Relaxed structures from a DFT study of a Si dangling bond (backed by three Si) near the interface of HfO2/SiO2 on Si(001)

They can include metastable forms and reference structures, such as a clean host or a free molecule. Learned potentials proposed many of the starting structures, and made any amorphous part.

A reaction's end (H6Hf33O131Si122), relaxed in r2SCAN:
292
Lattice="10.8885 0 0 0 10.8885 0 1.0762 -0.3654 37.9438" pbc="T T T"
O 2.814 2.726 0.133
O 8.206 8.203 0.192
Si 4.006 3.835 0.292
Si 9.433 9.264 0.272
Si 1.572 1.707 0.412
Si 2.001 7.065 0.368
Si 7.195 6.963 0.476
Si 4.112 9.397 0.459
Si 7.419 1.703 0.614
Si 9.069 3.431 0.689
Si 0.216 8.122 1.541
Si 2.8 0.041 1.635
Si 5.615 2.747 1.678
Si 2.989 5.447 1.711
Si 8.276 5.35 1.774
Si 5.615 8.15 1.756
Si 8.448 10.859 1.755
Si 0.07 2.71 1.862
Si 4.224 1.36 3.007
Si 9.751 6.761 2.991
Si 1.484 9.518 3.003
Si 1.521 4.136 3.064
Si 4.299 6.78 3.134
Si 7.004 9.521 3.075
Si 9.745 1.265 3.219
Si 6.886 4.093 3.159
Si 5.598 -0.001 4.394
Si 2.883 2.725 4.392
Si 8.31 2.694 4.445
Si 0.179 5.467 4.442
Si 8.379 8.123 4.387
Si 2.873 8.174 4.387
Si 5.601 5.443 4.543
Si 0.221 10.811 4.515
Si 6.95 1.341 5.788
Si 1.568 1.354 5.804
Si 4.213 4.061 5.816
Si 9.7 4.071 5.782
Si 1.536 6.823 5.785
Si 7.022 6.806 5.817
Si 4.25 9.519 5.772
Si 9.702 9.466 5.811
Si 8.331 -0.025 7.122
Si 5.605 2.708 7.146
Si 11.067 2.711 7.145
Si 2.877 5.455 7.146
Si 5.63 8.169 7.146
Si 2.92 -0.001 7.169
Si 8.361 5.426 7.175
Si 11.066 8.134 7.175
Si 9.685 1.34 8.487
Si 4.285 1.36 8.534
Si 1.53 4.098 8.504
Si 6.969 4.059 8.508
Si 4.264 6.79 8.503
Si 9.714 6.786 8.549
Si 1.541 9.508 8.509
Si 6.997 9.528 8.513
Si 11.029 -0.039 9.839
Si 2.928 2.768 9.846
Si 5.667 0.008 9.88
Si 8.319 2.688 9.863
Si 5.622 5.428 9.871
Si 11.07 5.426 9.899
Si 2.924 8.164 9.868
Si 8.34 8.161 9.888
Si 1.537 1.363 11.083
Si 9.656 4.066 11.208
Si 1.559 6.806 11.231
Si 6.963 6.799 11.234
Si 4.327 9.52 11.21
Si 7.001 1.342 11.3
Si 4.292 4.089 11.284
Si 9.68 9.521 11.279
Si 2.943 0.072 12.416
Si 11.038 2.64 12.443
Si 8.315 5.447 12.588
Si 2.943 5.502 12.616
Si 5.657 8.169 12.643
Si 11.087 8.163 12.593
Si 8.307 -0.052 12.71
Si 5.654 2.715 12.671
Si 1.508 4.027 13.719
Si 1.646 9.596 13.766
Si 4.258 1.297 13.944
Si 9.766 1.311 13.941
Si 9.712 6.802 13.943
Si 6.991 4.108 14.044
Si 4.232 6.907 14.059
Si 6.98 9.47 14.169
Si 2.606 2.509 15.076
Si 10.921 5.172 15.082
Si 0.541 0.179 15.185
Si 8.713 2.959 15.197
Si 3.26 8.761 15.236
Si 5.831 5.758 15.322
Si 5.074 10.388 15.257
Si 8.223 7.836 15.471
O 1.549 1.387 15.633
O 9.828 4.075 15.693
O 7.043 6.754 15.784
H 0.828 5.801 16.16
O 3.049 3.335 16.407
O 8.166 2.181 16.529
O 11.184 10.244 16.589
H 5.346 -0.067 16.658
O 5.085 5.412 16.731
O 2.475 8.643 16.707
O 8.898 8.097 16.957
Si 1.272 9.356 17.554
O 6.473 3.57 17.895
Si 7.851 2.727 18.017
Si 2.586 3.382 17.956
O 10.017 5.912 17.988
O 1.061 3.975 18.079
Si 5.301 4.657 18.132
Si 9.774 7.503 18.197
O 11.213 8.241 18.243
O 9.22 3.472 18.515
O 2.681 1.893 18.555
O 3.818 4.208 18.648
Si 10.496 4.498 18.645
O 1.955 10.256 18.715
O 7.428 1.519 18.978
O 5.935 5.589 19.298
Si 2.071 0.768 19.524
O 8.992 7.743 19.63
O 0.575 1.303 19.891
O 6.675 10.083 19.983
O 10.729 4.762 20.214
Si 7.538 0.558 20.255
O 9.136 0.278 20.425
Si 6.392 5.205 20.806
O 2.939 0.6 20.873
Si 10.394 1.054 21.049
O 7.838 4.552 21.075
Si 9.203 8.007 21.22
Hf 6.007 8.816 21.314
O 5.295 4.169 21.44
O 6.391 6.679 21.509
O 10.377 8.97 21.57
O 7.092 1.222 21.65
O 3.264 5.776 21.66
Hf 9.725 4.484 21.822
O 10.036 2.437 21.896
O 4.154 8.251 21.878
O 9.333 6.599 22.079
O 1.556 7.712 22.146
O 7.867 8.589 22.055
O 2.858 3.162 22.167
Si 3.898 4.383 22.191
O 11.043 0.298 22.331
Si 3.021 7.203 22.365
O 5.396 10.3 22.572
Hf 3.159 1.052 22.783
O 11.301 4.833 23.139
Hf 0.698 9.252 23.114
Hf 7.593 6.657 23.329
O 2.589 9.974 23.284
Hf 6.587 0.868 23.533
O 4.914 1.982 23.578
O 1.598 1.829 23.728
O 3.85 4.62 23.848
O 6.48 5.028 23.813
O 8.87 4.886 23.948
Hf 10.443 1.559 23.951
O 8.418 2.003 24.003
O 3.355 7.227 24.04
O 5.889 7.637 24.032
Hf 4.445 9.213 24.118
Hf 1.854 3.846 24.165
Hf 10.442 6.052 24.725
O 11.472 7.849 24.652
O 10.644 10.621 24.727
O 8.743 7.475 24.781
O 6.231 10.166 24.884
O 3.728 0.358 25.045
Hf 7.514 3.628 25.004
Hf 5.051 5.944 24.976
O 11.01 3.095 25.251
O 6.591 1.691 25.542
O 1.391 5.501 25.458
Hf 4.553 2.223 25.711
O 2.727 3.031 25.893
O 5.599 4.033 25.926
Hf 2.166 7.339 26
O 3.725 8.793 26.022
O 6.716 6.292 26.314
O 3.771 6.046 26.499
O 8.616 9.792 26.517
O 9.805 6.018 26.602
Hf 6.833 -0.219 26.745
O 1.466 0.799 26.839
Hf 8.314 7.606 26.773
Hf 10.534 10.444 26.78
O 8.01 3.778 26.897
O 1.29 9.142 26.857
Hf 3.031 10.498 26.89
O 9.937 1.476 27.023
Hf 0.953 2.739 27.149
O 4.701 0.914 27.342
O 6.505 8.836 27.533
Hf 6.525 4.937 27.883
O 9.987 7.965 28.017
O 1.957 6.926 28.061
O 7.28 1.157 28.181
O 10.403 3.937 28.194
O 2.254 3.818 28.311
Hf 8.89 2.518 28.366
O 4.919 3.694 28.45
Hf 3.395 5.497 28.481
O 8.039 6.192 28.541
Hf 9.971 5.878 28.746
O 5.243 6.413 28.833
O 2.78 9.748 28.851
O 10.633 10.357 28.865
Hf 0.848 8.536 28.965
Hf 5.616 1.905 29.197
O 0.941 1.892 29.339
O 7.314 3.49 29.395
Hf 5.792 8.352 29.362
O 5.428 10.511 29.643
O 3.744 1.533 29.884
O 11.09 6.96 30.109
Hf 2.373 2.995 30.191
O 9.293 1.902 30.262
O 7.411 8.237 30.34
O 2.923 5.144 30.37
Hf 3.621 10.393 30.496
Hf 10.916 0.514 30.575
O 9.561 4.687 30.736
O 4.417 8.49 30.845
O 0.938 9.386 30.874
O 5.869 2.521 31.234
Hf 7.95 3.256 31.384
O 1.962 0.882 31.59
O 1.078 3.715 31.648
Si 7.742 8.43 31.909
Si 10.597 4.526 31.956
O 3.525 3.408 32.055
O 7.103 4.943 32.057
Hf 11.192 7.893 32.126
O 9.198 7.862 32.18
O 9.899 0.126 32.268
O 2.42 7.244 32.259
O 7.486 9.974 32.288
Hf 2.538 5.213 32.441
Si 4.849 2.624 32.51
O 7.822 1.726 32.625
O 11.258 5.836 32.625
O 6.528 7.613 32.72
O 3.242 9.861 32.66
Si 8.425 0.267 32.914
O 4.272 1.143 32.881
O 4.761 5.966 32.902
Hf 4.118 7.981 32.895
Si 2.764 0.491 32.976
O 9.78 3.6 33.053
Si 6.409 5.959 33.067
O 5.446 3.335 33.852
O 11.187 8.808 33.896
O 1.933 0.775 34.296
O 2.523 5.257 34.403
O 8.27 0.066 34.536
O 7.233 5.867 34.473
Si 9.991 3.425 34.712
O 3.548 7.689 34.782
O 11.524 2.891 35.064
O 8.798 2.498 35.244
O 9.334 7.451 35.229
O 3.489 2.533 35.322
O 9.662 4.901 35.274
Si 10.788 8.207 35.326
Si 1.963 1.942 35.435
Si 5.116 2.797 35.375
Si 2.578 6.531 35.39
O 6.204 1.57 35.505
Si 8.52 6.066 35.46
Si 7.814 1.234 35.559
O 1.057 7.095 35.627
O 5.431 3.786 36.633
O 10.812 9.221 36.617
O 1.853 1.245 36.893
O 2.948 5.96 36.858
O 7.875 6.004 36.944
H 11.438 6.241 36.942
O 8.138 0.761 37.058
H 10.554 3.281 37.222
H 5.847 9.617 37.203
H 11.083 4.822 37.329
O 11.147 5.708 37.706
O 4.098 7.912 37.913

A reaction's end (H6Hf33O131Si122), relaxed in r2SCAN:
292
Lattice="10.8885 0 0 0 10.8885 0 1.0762 -0.3654 37.9438" pbc="T T T"
O 2.86 2.74 0.129
O 8.321 8.088 0.209
Si 4.041 3.864 0.274
Si 9.477 9.232 0.286
Si 1.581 1.762 0.393
Si 2.017 7.043 0.367
Si 4.102 9.398 0.414
Si 7.566 1.846 0.508
Si 7.194 6.955 0.504
Si 9.282 3.674 0.638
Si 2.819 0.067 1.594
Si 5.702 2.778 1.617
Si 0.256 8.128 1.559
Si 8.491 0.036 1.678
Si 3.038 5.462 1.718
Si 5.631 8.199 1.736
Si 8.297 5.399 1.847
Si 0.121 2.75 1.899
Si 4.285 1.383 2.952
Si 9.793 6.799 3.022
Si 1.543 9.533 2.994
Si 7.046 9.583 3.026
Si 1.583 4.158 3.084
Si 4.351 6.803 3.127
Si 9.782 1.275 3.2
Si 6.924 4.08 3.167
Si 5.636 0.028 4.37
Si 2.954 2.74 4.376
Si 8.356 2.695 4.448
Si 2.922 8.19 4.385
Si 8.413 8.183 4.371
Si 0.226 5.484 4.451
Si 5.652 5.463 4.535
Si 0.265 10.827 4.496
Si 1.619 1.372 5.782
Si 6.984 1.356 5.785
Si 4.263 4.082 5.811
Si 9.741 4.085 5.779
Si 1.577 6.847 5.787
Si 7.067 6.839 5.799
Si 4.296 9.544 5.759
Si 9.743 9.5 5.807
Si 8.368 -0.003 7.122
Si 0.225 2.724 7.133
Si 5.646 2.728 7.144
Si 2.918 5.472 7.14
Si 5.67 8.19 7.137
Si 2.96 0.017 7.158
Si 8.4 5.451 7.163
Si 0.213 8.157 7.17
Si 4.321 1.378 8.528
Si 9.725 1.361 8.482
Si 1.569 4.114 8.497
Si 7.008 4.083 8.502
Si 4.303 6.81 8.497
Si 9.751 6.805 8.543
Si 1.579 9.529 8.503
Si 7.034 9.543 8.51
Si 11.064 -0.022 9.836
Si 2.961 2.783 9.843
Si 5.7 0.023 9.874
Si 8.356 2.708 9.858
Si 5.656 5.445 9.868
Si 11.104 5.44 9.892
Si 2.958 8.18 9.862
Si 8.374 8.175 9.885
Si 1.568 1.379 11.082
Si 9.69 4.083 11.205
Si 1.591 6.82 11.225
Si 6.995 6.815 11.233
Si 4.359 9.536 11.206
Si 7.033 1.358 11.293
Si 4.324 4.104 11.28
Si 9.713 9.535 11.275
Si 2.973 0.085 12.413
Si 11.067 2.654 12.443
Si 2.97 5.513 12.614
Si 8.345 5.46 12.587
Si 5.685 8.182 12.64
Si 11.116 8.172 12.589
Si 8.335 -0.04 12.705
Si 5.684 2.727 12.667
Si 1.534 4.04 13.721
Si 1.674 9.606 13.759
Si 4.285 1.311 13.944
Si 9.791 1.324 13.938
Si 9.739 6.814 13.946
Si 7.018 4.119 14.042
Si 4.258 6.919 14.057
Si 7.006 9.482 14.167
Si 2.628 2.516 15.078
Si 10.944 5.181 15.086
Si 0.562 0.183 15.178
Si 8.733 2.966 15.201
Si 3.283 8.772 15.236
Si 5.852 5.766 15.321
Si 5.098 10.399 15.256
Si 8.243 7.846 15.471
O 1.573 1.389 15.625
O 9.851 4.081 15.694
O 7.063 6.763 15.78
H 0.848 5.808 16.167
O 3.055 3.337 16.415
O 8.18 2.187 16.528
O 11.2 10.245 16.578
H 5.374 -0.056 16.657
O 5.104 5.414 16.726
O 2.492 8.649 16.702
O 8.912 8.107 16.958
Si 1.285 9.36 17.55
O 6.47 3.557 17.891
Si 7.853 2.724 18.02
Si 2.586 3.388 17.963
O 10.024 5.918 17.99
O 1.062 3.981 18.083
Si 5.307 4.655 18.129
Si 9.785 7.509 18.2
O 11.226 8.245 18.239
O 9.217 3.479 18.514
O 2.676 1.902 18.57
O 3.821 4.217 18.646
Si 10.495 4.503 18.65
O 1.964 10.263 18.708
O 7.435 1.515 18.982
O 5.943 5.582 19.296
Si 2.066 0.769 19.53
O 9.001 7.748 19.631
O 0.564 1.29 19.894
O 6.66 10.082 19.991
O 10.722 4.761 20.22
Si 7.527 0.556 20.264
O 9.124 0.27 20.44
Si 6.383 5.2 20.81
O 2.932 0.596 20.879
Si 10.386 1.046 21.057
O 7.827 4.543 21.083
Si 9.195 8.004 21.225
Hf 5.992 8.812 21.322
O 5.279 4.167 21.438
O 6.379 6.674 21.509
O 10.364 8.967 21.585
O 7.075 1.219 21.658
O 3.247 5.77 21.663
Hf 9.715 4.478 21.828
O 10.027 2.431 21.9
O 4.137 8.245 21.875
O 9.321 6.594 22.08
O 7.855 8.583 22.055
O 2.846 3.154 22.169
Si 3.883 4.378 22.192
O 1.541 7.706 22.156
O 11.037 0.293 22.34
Si 3.007 7.198 22.369
O 5.382 10.292 22.584
Hf 3.147 1.047 22.791
O 11.289 4.826 23.145
Hf 0.687 9.247 23.127
Hf 7.579 6.652 23.331
O 2.579 9.968 23.291
Hf 6.573 0.859 23.545
O 4.899 1.972 23.59
O 1.587 1.824 23.735
O 3.834 4.615 23.849
O 6.464 5.025 23.811
O 8.856 4.879 23.949
Hf 10.431 1.55 23.96
O 8.404 1.993 24.008
O 3.342 7.222 24.046
O 5.874 7.634 24.031
Hf 4.43 9.208 24.131
Hf 1.841 3.839 24.172
Hf 10.427 6.048 24.727
O 11.46 7.844 24.665
O 10.632 10.614 24.738
O 8.728 7.47 24.782
O 6.213 10.157 24.9
Hf 7.499 3.62 25.003
Hf 5.033 5.939 24.976
O 3.711 0.348 25.063
O 10.996 3.084 25.257
O 1.376 5.493 25.464
O 6.576 1.682 25.551
Hf 4.538 2.211 25.727
O 2.713 3.023 25.9
O 5.586 4.027 25.919
Hf 2.149 7.327 26.014
O 3.71 8.782 26.035
O 6.695 6.288 26.309
O 3.755 6.033 26.505
O 8.597 9.785 26.523
O 9.791 6.013 26.602
Hf 6.81 -0.235 26.764
Hf 8.294 7.6 26.777
Hf 10.516 10.43 26.794
O 1.452 0.785 26.852
O 7.996 3.77 26.893
O 1.276 9.13 26.876
Hf 3.014 10.483 26.91
O 9.922 1.464 27.033
Hf 0.933 2.724 27.153
O 4.69 0.895 27.354
O 6.496 8.819 27.555
Hf 6.504 4.926 27.871
O 9.969 7.962 28.019
O 1.934 6.908 28.074
O 7.265 1.147 28.192
O 10.389 3.927 28.192
O 2.235 3.793 28.322
Hf 8.874 2.511 28.373
O 4.899 3.668 28.424
Hf 3.369 5.474 28.488
O 8.018 6.184 28.527
Hf 9.951 5.869 28.742
O 5.217 6.386 28.837
O 2.76 9.731 28.876
O 10.61 10.35 28.881
Hf 0.824 8.528 28.985
Hf 5.594 1.899 29.194
O 0.915 1.87 29.351
O 7.291 3.489 29.387
Hf 5.762 8.318 29.381
O 5.416 10.481 29.65
O 3.729 1.512 29.891
O 11.061 6.95 30.117
Hf 2.349 2.966 30.201
O 9.272 1.905 30.27
O 2.92 5.107 30.381
O 7.37 8.156 30.366
Hf 3.622 10.37 30.516
Hf 10.885 0.504 30.597
O 9.52 4.703 30.699
O 4.401 8.466 30.88
O 0.888 9.377 30.898
O 5.825 2.564 31.218
Hf 7.909 3.273 31.379
O 1.94 0.873 31.609
O 1.028 3.707 31.623
Si 10.552 4.527 31.92
Si 7.695 8.406 31.928
O 3.466 3.374 32.089
O 7.074 4.962 32.071
Hf 11.15 7.877 32.144
O 2.377 7.216 32.246
O 9.16 7.867 32.216
O 7.437 9.966 32.237
O 9.849 0.124 32.295
Hf 2.486 5.186 32.448
Si 4.821 2.62 32.507
O 7.757 1.722 32.587
O 11.213 5.818 32.619
O 3.217 9.846 32.678
O 6.493 7.609 32.774
Si 8.35 0.262 32.889
O 4.284 1.118 32.853
O 4.715 5.956 32.936
Hf 4.038 7.954 32.948
Si 2.767 0.487 32.982
O 9.701 3.613 33.001
Si 6.362 5.953 33.093
O 5.43 3.336 33.84
O 11.202 8.687 33.956
O 1.989 0.769 34.326
O 2.452 5.191 34.409
O 8.122 0.065 34.502
O 7.158 5.836 34.517
Si 9.957 3.418 34.653
O 3.38 7.627 34.805
O 11.492 2.864 34.897
H 10.583 0.384 34.991
O 8.749 2.51 35.187
O 9.619 4.894 35.245
O 3.458 2.592 35.317
O 9.246 7.445 35.255
Si 1.932 1.988 35.412
Si 5.082 2.837 35.373
Si 2.444 6.437 35.434
Si 10.757 8.086 35.377
Si 7.761 1.256 35.531
O 6.155 1.602 35.541
Si 8.462 6.043 35.468
H 10.539 0.354 35.727
O 11.794 6.891 35.724
O 5.418 3.844 36.614
O 10.848 9.14 36.635
H 10.86 4.713 36.845
O 1.833 1.324 36.892
O 2.895 5.896 36.897
O 8.169 0.811 37.021
O 7.885 5.95 36.985
H 5.833 9.597 37.146
O 11.189 3.924 37.291
O 4.098 7.895 37.885

A reaction's end (H6Hf33O131Si122), relaxed in r2SCAN:
292
Lattice="10.8885 0 0 0 10.8885 0 1.0762 -0.3654 37.9438" pbc="T T T"
O 2.791 2.759 0.131
O 8.363 8.042 0.176
Si 4.014 3.837 0.291
Si 9.463 9.243 0.272
Si 1.565 1.717 0.41
Si 2.06 7.106 0.354
Si 7.193 6.951 0.486
Si 4.147 9.448 0.462
Si 7.433 1.717 0.613
Si 9.068 3.472 0.615
Si 0.264 8.143 1.536
Si 2.81 0.065 1.639
Si 5.615 2.735 1.675
Si 3.012 5.465 1.703
Si 8.442 10.844 1.733
Si 10.933 2.728 1.83
Si 8.26 5.331 1.779
Si 5.641 8.184 1.752
Si 4.227 1.371 3.018
Si 1.52 4.142 3.037
Si 9.766 6.761 2.96
Si 1.511 9.531 3.008
Si 4.327 6.792 3.123
Si 7.023 9.53 3.086
Si 9.748 1.261 3.188
Si 6.881 4.075 3.159
Si 5.605 0.006 4.396
Si 2.881 2.74 4.385
Si 8.319 2.684 4.434
Si 0.187 5.471 4.423
Si 8.401 8.121 4.375
Si 2.895 8.179 4.383
Si 5.615 5.448 4.538
Si 0.229 10.824 4.502
Si 6.959 1.345 5.787
Si 1.573 1.363 5.797
Si 4.217 4.071 5.808
Si 9.709 4.072 5.766
Si 1.545 6.827 5.771
Si 7.038 6.809 5.809
Si 4.263 9.524 5.773
Si 9.715 9.473 5.8
Si 8.341 -0.024 7.116
Si 5.61 2.715 7.138
Si 11.073 2.717 7.138
Si 2.882 5.462 7.139
Si 5.644 8.172 7.141
Si 2.927 0.005 7.162
Si 8.372 5.426 7.166
Si 11.078 8.139 7.164
Si 9.692 1.344 8.481
Si 4.292 1.365 8.527
Si 1.536 4.103 8.497
Si 6.976 4.064 8.501
Si 4.272 6.795 8.497
Si 9.724 6.789 8.538
Si 1.55 9.512 8.502
Si 7.007 9.53 8.51
Si 11.036 -0.036 9.833
Si 2.934 2.772 9.84
Si 5.673 0.012 9.874
Si 8.324 2.69 9.858
Si 5.628 5.431 9.866
Si 11.077 5.43 9.893
Si 2.932 8.168 9.862
Si 8.35 8.161 9.882
Si 1.543 1.366 11.078
Si 9.662 4.069 11.202
Si 1.566 6.809 11.225
Si 6.97 6.802 11.229
Si 4.334 9.524 11.205
Si 7.007 1.345 11.296
Si 4.298 4.091 11.279
Si 9.687 9.523 11.273
Si 2.948 0.074 12.411
Si 11.043 2.643 12.438
Si 8.321 5.448 12.584
Si 2.948 5.504 12.612
Si 5.663 8.171 12.638
Si 11.093 8.164 12.588
Si 8.313 -0.051 12.705
Si 5.659 2.717 12.667
Si 1.512 4.029 13.716
Si 1.651 9.598 13.761
Si 4.262 1.3 13.941
Si 9.771 1.313 13.936
Si 9.717 6.804 13.94
Si 6.995 4.109 14.04
Si 4.237 6.909 14.055
Si 6.985 9.471 14.165
Si 2.609 2.509 15.074
Si 10.925 5.173 15.079
Si 0.544 0.178 15.18
Si 8.716 2.959 15.195
Si 3.264 8.763 15.233
Si 5.835 5.759 15.32
Si 5.079 10.39 15.253
Si 8.226 7.837 15.468
O 1.552 1.387 15.628
O 9.832 4.074 15.69
O 7.046 6.755 15.78
H 0.831 5.801 16.159
O 3.048 3.334 16.406
O 8.17 2.18 16.526
O 11.187 10.243 16.583
H 5.352 -0.065 16.654
O 5.089 5.412 16.728
O 2.478 8.644 16.703
O 8.9 8.097 16.955
Si 1.274 9.356 17.55
O 6.473 3.566 17.89
Si 7.851 2.724 18.015
Si 2.585 3.381 17.956
O 10.018 5.912 17.988
O 1.061 3.976 18.08
Si 5.302 4.654 18.129
Si 9.775 7.503 18.196
O 11.214 8.241 18.239
O 9.218 3.471 18.513
O 2.678 1.893 18.558
O 3.819 4.207 18.645
Si 10.495 4.497 18.645
O 1.955 10.256 18.711
O 7.428 1.517 18.978
O 5.936 5.583 19.297
Si 2.068 0.766 19.524
O 8.993 7.742 19.629
O 0.571 1.298 19.891
O 6.67 10.081 19.984
O 10.725 4.759 20.215
Si 7.534 0.556 20.256
O 9.132 0.274 20.429
Si 6.387 5.2 20.807
O 2.935 0.597 20.873
Si 10.391 1.05 21.051
O 7.833 4.546 21.078
Si 9.199 8.003 21.22
Hf 6.002 8.812 21.314
O 5.289 4.166 21.441
O 6.385 6.674 21.509
O 10.371 8.966 21.575
O 7.086 1.22 21.651
O 3.259 5.772 21.662
Hf 9.721 4.481 21.824
O 10.032 2.433 21.897
O 4.149 8.247 21.881
O 9.327 6.595 22.079
O 1.551 7.708 22.149
O 7.862 8.584 22.054
O 2.852 3.158 22.169
Si 3.893 4.379 22.192
O 11.041 0.295 22.333
Si 3.015 7.199 22.368
O 5.393 10.294 22.574
Hf 3.152 1.049 22.785
O 11.296 4.83 23.142
Hf 0.693 9.248 23.117
Hf 7.587 6.652 23.33
O 2.584 9.97 23.285
Hf 6.581 0.864 23.535
O 4.908 1.976 23.579
O 1.592 1.826 23.731
O 6.474 5.024 23.815
O 3.844 4.615 23.85
O 8.864 4.882 23.95
Hf 10.438 1.555 23.953
O 8.412 1.999 24.005
O 3.349 7.222 24.044
O 5.883 7.633 24.034
Hf 4.44 9.209 24.12
Hf 1.848 3.842 24.169
Hf 10.436 6.048 24.728
O 11.466 7.844 24.656
O 10.638 10.617 24.729
O 8.737 7.471 24.781
O 6.224 10.162 24.888
O 3.72 0.354 25.047
Hf 7.509 3.624 25.007
Hf 5.044 5.94 24.979
O 11.003 3.09 25.254
O 6.585 1.687 25.543
O 1.385 5.496 25.463
Hf 4.546 2.219 25.713
O 2.72 3.027 25.896
O 5.593 4.028 25.927
Hf 2.159 7.333 26.006
O 3.719 8.789 26.024
O 6.708 6.288 26.316
O 3.765 6.041 26.504
O 8.609 9.789 26.517
O 9.797 6.014 26.605
Hf 6.825 -0.223 26.749
O 1.459 0.794 26.84
Hf 8.307 7.603 26.774
Hf 10.528 10.44 26.783
O 8.003 3.774 26.9
O 1.283 9.137 26.861
Hf 3.023 10.493 26.892
O 9.929 1.472 27.027
Hf 0.944 2.734 27.152
O 4.694 0.91 27.343
O 6.503 8.831 27.538
Hf 6.517 4.933 27.884
O 9.979 7.961 28.017
O 1.949 6.921 28.067
O 7.273 1.154 28.182
O 10.395 3.934 28.2
O 2.246 3.809 28.316
Hf 8.884 2.513 28.372
O 4.912 3.69 28.448
Hf 3.386 5.488 28.488
O 8.029 6.19 28.544
Hf 9.961 5.874 28.748
O 5.234 6.407 28.839
O 2.769 9.745 28.854
O 10.623 10.352 28.867
Hf 0.838 8.531 28.971
Hf 5.608 1.903 29.197
O 0.926 1.886 29.34
O 7.305 3.486 29.398
Hf 5.79 8.343 29.366
O 5.425 10.507 29.64
O 3.736 1.532 29.885
O 11.074 6.955 30.112
Hf 2.357 2.987 30.198
O 9.282 1.895 30.268
O 2.912 5.128 30.375
O 7.405 8.227 30.351
Hf 3.619 10.392 30.492
Hf 10.902 0.507 30.579
O 9.546 4.679 30.747
O 4.414 8.489 30.846
O 0.92 9.381 30.88
O 5.857 2.519 31.235
Hf 7.936 3.257 31.39
O 1.947 0.888 31.587
O 1.061 3.707 31.657
Si 7.727 8.427 31.922
Si 10.582 4.52 31.968
O 3.51 3.402 32.066
O 7.077 4.941 32.06
Hf 11.179 7.885 32.134
O 2.411 7.229 32.225
O 9.187 7.87 32.202
O 9.89 0.108 32.277
O 7.468 9.972 32.294
Hf 2.521 5.205 32.449
Si 4.837 2.618 32.511
O 7.816 1.721 32.622
O 11.246 5.833 32.627
O 3.222 9.859 32.644
O 6.513 7.607 32.73
Si 8.414 0.261 32.919
O 4.262 1.135 32.878
O 4.74 5.966 32.932
Hf 4.088 7.978 32.889
Si 2.751 0.489 32.969
O 9.765 3.614 33.077
Si 6.389 5.955 33.077
O 5.439 3.327 33.851
O 11.233 8.708 33.941
O 1.924 0.765 34.293
O 2.476 5.274 34.413
O 8.259 0.063 34.539
O 7.213 5.852 34.482
Si 9.98 3.43 34.739
O 3.444 7.733 34.759
O 11.518 2.885 35.059
O 8.772 2.501 35.232
O 9.303 7.445 35.244
O 3.476 2.536 35.32
O 9.65 4.905 35.314
Si 1.953 1.933 35.43
Si 5.108 2.788 35.373
Si 2.533 6.548 35.401
Si 10.784 8.145 35.375
O 6.187 1.555 35.503
Si 8.493 6.059 35.472
Si 7.802 1.232 35.561
O 11.89 7.009 35.773
O 5.434 3.777 36.629
O 10.8 9.221 36.618
O 3.075 5.998 36.828
O 1.856 1.236 36.888
O 7.84 6.007 36.956
O 8.129 0.768 37.061
H 10.417 3.211 37.122
H 11.429 5.69 37.197
H 5.889 9.68 37.216
H 1.65 4.716 37.469
O 11.759 5.096 37.892
O 4.146 7.961 37.903
